Relaxed point defects in NaLi5Ga8Sb2Te12 (P1)

Each is one defect in a periodic cell, named by the atoms that it adds and removes. Nearby atoms may have rearranged, and its site needn't be the most stable one. Unless it was free, the lattice is the bulk crystal's, which may come from another functional.

Ga in place of one Li atom (Ga17Li9Na2Sb4Te24, charge +2), relaxed in r2SCAN:
56
Lattice="0.0169 -7.1636 9.125 6.8618 -9.4034 -0.0267 12.8755 9.3824 0.0464" pbc="T T T"
Ga 6.972 -9.328 0.007
Ga 10.111 0.051 0.125
Te 6.053 2.942 0.336
Te 15.76 3.14 0.345
Li 5.937 -1.86 0.595
Li 15.798 -1.847 0.652
Sb 8.933 -7.894 1.142
Na 11.987 -3.831 1.215
Sb 11.963 1.534 1.267
Na 2.132 -3.604 1.403
Te 8.088 -0.546 1.722
Te 17.863 -0.431 1.722
Ga 7.73 -5.63 1.983
Ga 10.779 3.864 2.034
Te 13.953 -2.169 2.623
Li 7.03 1.833 2.587
Li 16.807 1.917 2.552
Te 4.23 -1.997 2.7
Te 9.753 -4.174 3.221
Te 12.664 5.272 3.197
Ga 9.704 -9.276 3.308
Ga 12.915 0.114 3.375
Te 5.822 -5.844 3.763
Ga 18.681 -1.738 3.83
Te 8.841 3.491 3.783
Ga 8.979 -1.663 3.918
Te 11.726 -7.771 4.383
Te 14.818 1.582 4.415
Ga 14.974 -3.536 4.606
Ga 5.109 -3.477 4.695
Te 7.743 -9.735 4.984
Te 10.884 -0.277 5.039
Li 1.006 -5.404 5.239
Ga 10.855 -5.456 5.29
Li 6.858 -7.279 5.814
Sb 16.851 -2.082 5.811
Sb 7.039 -2.008 5.776
Li 9.929 2.169 5.897
Te 3.099 -3.976 6.318
Te 12.877 -4.033 6.312
Ga 12.744 -9.088 6.544
Ga 15.708 0.268 6.514
Li 8.79 -11.069 7.119
Te 18.822 -5.867 7.104
Te 8.972 -5.844 7.097
Li 11.838 -1.616 7.188
Te 4.811 -7.754 7.584
Te 14.697 -7.711 7.607
Ga 7.989 -3.44 7.839
Ga 17.818 -3.578 7.86
Te 10.742 -9.417 8.176
Ga 3.996 -5.384 8.33
Te 13.786 -0.03 8.266
Ga 13.817 -5.398 8.437
Te 6.823 -11.491 9.003
Te 9.862 -2.059 9.025

Ga in place of one Na atom (Ga33Li20Na3Sb8Te48, charge +2), relaxed in r2SCAN:
112
Lattice="9.8855 -7.1741 9.1349 3.8381 -11.6326 -9.1882 12.8755 9.3824 0.0464" pbc="T T T"
Ga 3.939 -11.555 -9.146
Li 12.762 -4.104 -8.481
Sb 5.894 -10.164 -7.956
Te 14.852 -2.696 -7.397
Te 10.744 -4.554 -6.624
Li 10.729 -9.702 -6.533
Li 13.92 -0.312 -6.486
Te 6.789 -6.349 -6.117
Te 16.506 -6.426 -5.908
Ga 6.828 -11.571 -5.81
Te 12.678 -8.181 -5.392
Ga 15.721 -3.993 -5.291
Te 15.845 1.357 -5.334
Te 11.769 -0.821 -4.805
Te 8.726 -10.084 -4.745
Ga 8.957 -15.131 -4.496
Ga 11.899 -5.852 -4.461
Ga 2.094 -5.677 -4.472
Te 7.823 -2.555 -4.141
Te 17.657 -2.596 -4.144
Li 7.863 -7.682 -3.872
Li 17.757 -7.677 -3.818
Li 10.798 1.592 -3.801
Sb 10.856 -13.673 -3.367
Sb 13.819 -4.335 -3.387
Li 13.72 -9.545 -3.257
Sb 4.034 -4.265 -3.328
Li 16.751 -0.143 -3.223
Te 9.901 -6.231 -2.801
Te 19.826 -6.22 -2.79
Te 12.939 3.1 -2.832
Ga 9.675 -11.345 -2.624
Ga 12.662 -1.998 -2.6
Te 5.911 -8.095 -2.057
Li 15.701 -13.274 -2.006
Te 15.799 -8.19 -2.034
Li 8.801 -3.885 -1.951
Li 18.677 -3.889 -1.961
Li 11.872 5.469 -1.972
Te 8.822 1.354 -1.877
Te 11.638 -9.975 -1.528
Te 21.584 -9.968 -1.494
Te 14.637 -0.622 -1.523
Te 4.829 -0.48 -1.453
Ga 11.787 -15.205 -1.349
Ga 14.768 -5.862 -1.322
Ga 4.939 -5.798 -1.277
Ga 7.995 3.749 -1.225
Te 10.681 -2.2 -0.91
Te 20.579 -2.233 -0.892
Te 13.776 7.148 -0.896
Te 17.709 -11.694 -0.785
Ga 10.799 -7.612 -0.739
Ga 20.731 -7.581 -0.75
Ga 13.831 1.77 -0.747
Te 13.68 -13.72 -0.215
Te 16.64 -4.374 -0.167
Te 6.799 -4.323 -0.123
Te 9.899 5.112 -0.053
Ga 6.999 -9.277 0.052
Ga 16.855 -9.247 0.135
Ga 9.995 0.12 0.154
Te 22.741 -6.358 0.409
Te 12.815 -6.343 0.355
Te 15.83 3.023 0.399
Te 5.877 3.368 0.482
Li 12.784 -11.268 0.607
Li 15.809 -1.884 0.639
Li 5.941 -1.849 0.676
Sb 8.939 -7.864 1.211
Sb 18.824 -7.833 1.185
Sb 11.982 1.503 1.245
Ga 18.65 -13.069 1.284
Na 11.88 -3.719 1.326
Na 21.755 -3.746 1.349
Na 14.89 5.64 1.377
Te 14.861 -9.851 1.727
Te 17.888 -0.465 1.754
Te 7.997 -0.405 1.788
Ga 14.653 -14.988 1.858
Ga 7.754 -5.541 2.021
Ga 17.602 -5.526 2.011
Ga 10.801 3.809 2.07
Te 10.996 -11.556 2.607
Li 13.818 -7.487 2.593
Te 4.118 -2.177 2.648
Te 14.009 -2.181 2.657
Li 16.801 1.858 2.68
Te 19.526 -4.206 3.231
Te 9.642 -4.129 3.201
Ga 9.879 -9.295 3.32
Ga 19.64 -9.317 3.263
Ga 12.876 0.064 3.375
Te 15.699 -5.887 3.784
Ga 18.813 -1.744 3.842
Te 18.698 3.509 3.813
Ga 15.762 -11.068 3.851
Ga 8.868 -1.713 3.896
Te 11.804 -7.822 4.388
Te 14.762 1.513 4.547
Ga 14.991 -3.508 4.701
Te 20.732 -0.358 5.016
Te 10.846 -0.334 5.013
Li 10.882 -5.423 5.267
Sb 16.945 -2.073 5.792
Li 16.755 -7.251 5.897
Li 19.79 2.105 5.886
Te 12.959 -3.957 6.334
Ga 12.766 -9.046 6.516
Ga 15.856 0.244 6.572
Te 8.946 -5.873 7.089
Ga 13.759 -5.301 8.425

Te in place of one Sb atom (Ga32Li20Na4Sb7Te49, charge +1), relaxed in r2SCAN:
112
Lattice="9.8855 -7.1741 9.1349 3.8381 -11.6326 -9.1882 12.8755 9.3824 0.0464" pbc="T T T"
Ga 3.998 -11.499 -9.141
Sb 5.933 -10.093 -7.974
Na 8.886 -5.93 -7.83
Te 14.866 -2.671 -7.43
Li 10.811 -9.727 -6.563
Te 11.012 -4.372 -6.515
Li 13.843 -0.324 -6.542
Te 6.645 -6.375 -5.971
Ga 6.86 -11.521 -5.866
Te 16.503 -6.415 -5.935
Ga 9.828 -2.128 -5.815
Te 12.718 -8.107 -5.367
Ga 15.84 -3.958 -5.394
Te 15.707 1.296 -5.352
Te 8.763 -10.054 -4.776
Te 11.78 -0.667 -4.768
Ga 8.965 -15.115 -4.499
Ga 11.897 -5.765 -4.501
Ga 2.102 -5.709 -4.474
Te 7.812 -2.556 -4.178
Te 17.689 -2.567 -4.154
Li 17.762 -7.677 -3.853
Li 7.872 -7.647 -3.883
Li 10.873 1.738 -3.848
Sb 10.882 -13.665 -3.384
Sb 4.017 -4.26 -3.355
Li 13.74 -9.534 -3.265
Te 13.884 -4.275 -3.348
Li 16.762 -0.097 -3.258
Te 9.951 -6.187 -2.802
Te 19.823 -6.22 -2.812
Te 12.954 3.179 -2.793
Ga 9.692 -11.333 -2.663
Ga 12.659 -1.811 -2.595
Te 5.93 -8.083 -2.059
Te 15.793 -8.118 -2.059
Li 15.679 -13.278 -2.017
Li 8.789 -3.855 -1.99
Li 18.698 -3.891 -1.982
Te 8.928 1.298 -2.027
Te 11.656 -9.976 -1.534
Te 21.533 -9.982 -1.525
Te 4.802 -0.563 -1.508
Te 14.683 -0.576 -1.5
Ga 11.801 -15.182 -1.338
Ga 4.937 -5.777 -1.313
Ga 7.935 3.604 -1.278
Ga 14.84 -5.861 -1.201
Te 17.595 -11.625 -0.959
Te 10.72 -2.221 -0.927
Te 20.591 -2.222 -0.927
Te 13.744 7.179 -0.897
Ga 10.808 -7.615 -0.754
Ga 20.699 -7.6 -0.759
Ga 13.827 1.822 -0.729
Te 13.681 -13.73 -0.172
Te 6.809 -4.323 -0.134
Te 16.688 -4.331 -0.136
Te 9.826 5.054 -0.113
Ga 7 -9.274 0.039
Ga 16.874 -9.304 0.06
Ga 9.993 0.132 0.081
Te 12.81 -6.305 0.36
Te 22.707 -6.341 0.369
Te 5.977 3.081 0.392
Te 15.846 3.055 0.397
Li 12.805 -11.265 0.619
Li 22.691 -11.282 0.597
Li 5.934 -1.85 0.646
Li 15.81 -1.862 0.669
Sb 8.947 -7.871 1.198
Sb 18.818 -7.88 1.192
Sb 11.964 1.514 1.222
Na 11.881 -3.69 1.35
Na 21.767 -3.714 1.319
Na 14.898 5.676 1.353
Te 14.883 -9.835 1.705
Te 8.02 -0.434 1.74
Te 17.896 -0.447 1.745
Ga 14.636 -14.943 1.971
Ga 17.636 -5.569 2.03
Ga 7.763 -5.546 2.007
Ga 10.776 3.833 2.014
Te 10.995 -11.559 2.615
Li 13.829 -7.501 2.59
Te 4.124 -2.16 2.642
Li 16.844 1.886 2.633
Te 14.006 -2.167 2.657
Te 9.654 -4.159 3.208
Te 19.533 -4.166 3.194
Ga 9.875 -9.3 3.316
Ga 12.879 0.09 3.355
Ga 15.743 -11.127 3.823
Te 15.703 -5.876 3.772
Te 18.717 3.518 3.814
Ga 8.894 -1.721 3.856
Ga 18.763 -1.732 3.864
Te 11.789 -7.827 4.383
Te 14.795 1.562 4.42
Ga 14.991 -3.494 4.707
Te 10.845 -0.331 4.99
Te 20.713 -0.345 4.999
Li 10.894 -5.43 5.291
Sb 16.913 -2.045 5.815
Li 16.76 -7.277 5.873
Li 19.775 2.108 5.91
Te 12.973 -3.982 6.342
Ga 12.729 -9.092 6.499
Ga 15.733 0.294 6.538
Te 8.938 -5.862 7.103
Li 21.717 -1.654 7.177
Ga 13.855 -5.357 8.398
